Relaxed surfaces of Re3Co (P63/mmc)

Miller indices refer to the conventional cell with roughly a = 5.4 Å, c = 4.3 Å. A slab's termination, or an adsorbate's site, needn't be the most stable one. Unless it was free, the lattice is the bulk crystal's, which may come from another functional.

A (10-10) slab (4 Co and 12 Re atoms), relaxed in RPBE:
16
Lattice="4.3635 0 0 0 5.4355 0 0 0 22.3655" pbc="T T F"
Re 1.091 0 7.355
Co 1.091 2.718 7.397
Re 3.273 1.353 8.041
Re 3.273 4.082 8.041
Re 1.091 1.343 9.601
Re 1.091 4.092 9.601
Re 3.273 0 10.363
Co 3.273 2.718 10.401
Co 1.091 0 11.965
Re 1.091 2.718 12.003
Re 3.273 1.375 12.764
Re 3.273 4.061 12.764
Re 1.091 1.365 14.324
Re 1.091 4.071 14.324
Co 3.273 0 14.969
Re 3.273 2.718 15.01

A (10-10) slab with N added as an adsorbate (8 Co, 1 N and 24 Re atoms), relaxed in RPBE with the first 16 atoms held:
33
Lattice="4.3635 5.4355 0 -4.3635 5.4355 0 0 0 22.3655" pbc="T T F"
Co 1.091 2.718 6.147
Re -3.273 5.436 6.105
Re 1.091 5.436 6.105
Co 1.091 8.153 6.147
Re -1.091 4.082 6.791
Re 3.273 4.082 6.791
Re -1.091 6.789 6.791
Re 3.273 6.789 6.791
Re -3.273 4.092 8.351
Re 1.091 4.092 8.351
Re -3.273 6.779 8.351
Re 1.091 6.779 8.351
Re -1.091 5.436 9.113
Re 3.273 5.436 9.113
Co -1.091 2.718 9.151
Co -1.091 8.153 9.151
Co -3.288 5.441 10.728
Co 1.099 5.42 10.737
Re 1.091 8.141 10.744
Re 1.096 2.721 10.772
Re -1.086 1.362 11.5
Re -1.121 4.047 11.485
Re 3.258 4.057 11.529
Re -1.09 6.81 11.484
Re -3.241 4.081 13.045
Re -3.254 6.765 13.05
Re 1.099 6.808 13.036
Re 1.071 4.126 13.153
Re -1.11 2.708 13.732
Co -1.084 5.449 13.671
Co 3.295 5.43 13.788
Re -1.058 8.117 13.829
N 2.331 4.133 14.669

A (10-10) slab with N added as an adsorbate (8 Co, 1 N and 24 Re atoms), relaxed in RPBE with the first 16 atoms held:
33
Lattice="4.3635 5.4355 0 -4.3635 5.4355 0 0 0 22.3655" pbc="T T F"
Co 1.091 2.718 6.147
Re -3.273 5.436 6.105
Re 1.091 5.436 6.105
Co 1.091 8.153 6.147
Re -1.091 4.082 6.791
Re 3.273 4.082 6.791
Re -1.091 6.789 6.791
Re 3.273 6.789 6.791
Re -3.273 4.092 8.351
Re 1.091 4.092 8.351
Re -3.273 6.779 8.351
Re 1.091 6.779 8.351
Re -1.091 5.436 9.113
Re 3.273 5.436 9.113
Co -1.091 2.718 9.151
Co -1.091 8.153 9.151
Re 1.092 2.733 10.744
Co -3.28 5.436 10.729
Co 1.095 5.436 10.71
Re 1.092 8.138 10.744
Re -1.077 1.374 11.512
Re -1.116 4.061 11.517
Re -1.116 6.81 11.517
Re -1.077 9.497 11.512
Re 1.094 4.095 13.055
Re 1.094 6.776 13.055
Re 1.116 1.431 13.153
Re 1.116 9.44 13.153
Re -1.101 2.731 13.749
Co -1.073 5.436 13.742
Co 3.324 5.436 13.723
Re -1.101 8.14 13.749
N -3.605 5.436 14.428
